Relaxed crystal structures

Cu5FeSc2Ga4O13 (P-6m2), relaxed in r2SCAN+U:
{"group": "P-6m2", "cell": {"a": 3.097, "c": 34.646}, "sites": [["Fe", "1c", "1/3", "2/3", 0], ["O", "1a", 0, 0, 0], ["O", "2h", "1/3", "2/3", 0.0594], ["Sc", "2g", 0, 0, 0.0906], ["O", "2i", "2/3", "1/3", 0.1213], ["Cu", "2i", "2/3", "1/3", 0.1745], ["O", "2i", "2/3", "1/3", 0.2281], ["Ga", "2g", 0, 0, 0.2559], ["O", "2h", "1/3", "2/3", 0.2836], ["Cu", "2h", "1/3", "2/3", 0.3373], ["O", "2h", "1/3", "2/3", 0.3909], ["Ga", "2g", 0, 0, 0.4186], ["O", "2i", "2/3", "1/3", 0.4464], ["Cu", "1f", "2/3", "1/3", 0.5]]}

Cu5MnGa6O13 (P-6m2), relaxed in r2SCAN+U:
{"group": "P-6m2", "cell": {"a": 3.038, "c": 34.357}, "sites": [["Mn", "1c", "1/3", "2/3", 0], ["O", "1a", 0, 0, 0], ["O", "2h", "1/3", "2/3", 0.0577], ["Ga", "2g", 0, 0, 0.0863], ["O", "2i", "2/3", "1/3", 0.1149], ["Cu", "2i", "2/3", "1/3", 0.1691], ["O", "2i", "2/3", "1/3", 0.2232], ["Ga", "2g", 0, 0, 0.2518], ["O", "2h", "1/3", "2/3", 0.2804], ["Cu", "2h", "1/3", "2/3", 0.3346], ["O", "2h", "1/3", "2/3", 0.3887], ["Ga", "2g", 0, 0, 0.4173], ["O", "2i", "2/3", "1/3", 0.4459], ["Cu", "1f", "2/3", "1/3", 0.5]]}

Cu5FeSc2Ga3AlO13 (P3m1), relaxed in r2SCAN+U:
{"group": "P3m1", "cell": {"a": 3.08, "c": 34.608}, "sites": [["Fe", "1b", "1/3", "2/3", -0.0002], ["O", "1a", 0, 0, -0.0002], ["O", "1b", "1/3", "2/3", 0.0593], ["Sc", "1a", 0, 0, 0.0908], ["O", "1c", "2/3", "1/3", 0.1218], ["Cu", "1c", "2/3", "1/3", 0.175], ["O", "1c", "2/3", "1/3", 0.2287], ["Ga", "1a", 0, 0, 0.2567], ["O", "1b", "1/3", "2/3", 0.2847], ["Cu", "1b", "1/3", "2/3", 0.3384], ["O", "1b", "1/3", "2/3", 0.3921], ["Al", "1a", 0, 0, 0.4181], ["O", "1c", "2/3", "1/3", 0.4442], ["Cu", "1c", "2/3", "1/3", 0.4979], ["O", "1c", "2/3", "1/3", 0.5516], ["Ga", "1a", 0, 0, 0.5796], ["O", "1b", "1/3", "2/3", 0.6076], ["Cu", "1b", "1/3", "2/3", 0.6613], ["O", "1b", "1/3", "2/3", 0.7149], ["Ga", "1a", 0, 0, 0.7429], ["O", "1c", "2/3", "1/3", 0.7709], ["Cu", "1c", "2/3", "1/3", 0.8246], ["O", "1c", "2/3", "1/3", 0.8778], ["Sc", "1a", 0, 0, 0.9088], ["O", "1b", "1/3", "2/3", 0.9402]]}

Cu5FeSc6O13 (P3m1), relaxed in r2SCAN+U:
{"group": "P3m1", "cell": {"a": 3.252, "c": 34.524}, "sites": [["Sc", "1b", "1/3", "2/3", 0], ["O", "1a", 0, 0, 0], ["O", "1b", "1/3", "2/3", 0.0616], ["Sc", "1a", 0, 0, 0.0913], ["O", "1c", "2/3", "1/3", 0.1202], ["Cu", "1c", "2/3", "1/3", 0.1734], ["O", "1c", "2/3", "1/3", 0.2266], ["Sc", "1a", 0, 0, 0.2556], ["O", "1b", "1/3", "2/3", 0.2846], ["Cu", "1b", "1/3", "2/3", 0.3378], ["O", "1b", "1/3", "2/3", 0.3909], ["Fe", "1a", 0, 0, 0.4178], ["O", "1c", "2/3", "1/3", 0.4448], ["Cu", "1c", "2/3", "1/3", 0.4979], ["O", "1c", "2/3", "1/3", 0.5511], ["Sc", "1a", 0, 0, 0.5801], ["O", "1b", "1/3", "2/3", 0.6091], ["Cu", "1b", "1/3", "2/3", 0.6623], ["O", "1b", "1/3", "2/3", 0.7154], ["Sc", "1a", 0, 0, 0.7444], ["O", "1c", "2/3", "1/3", 0.7734], ["Cu", "1c", "2/3", "1/3", 0.8266], ["O", "1c", "2/3", "1/3", 0.8798], ["Sc", "1a", 0, 0, 0.9087], ["O", "1b", "1/3", "2/3", 0.9384]]}
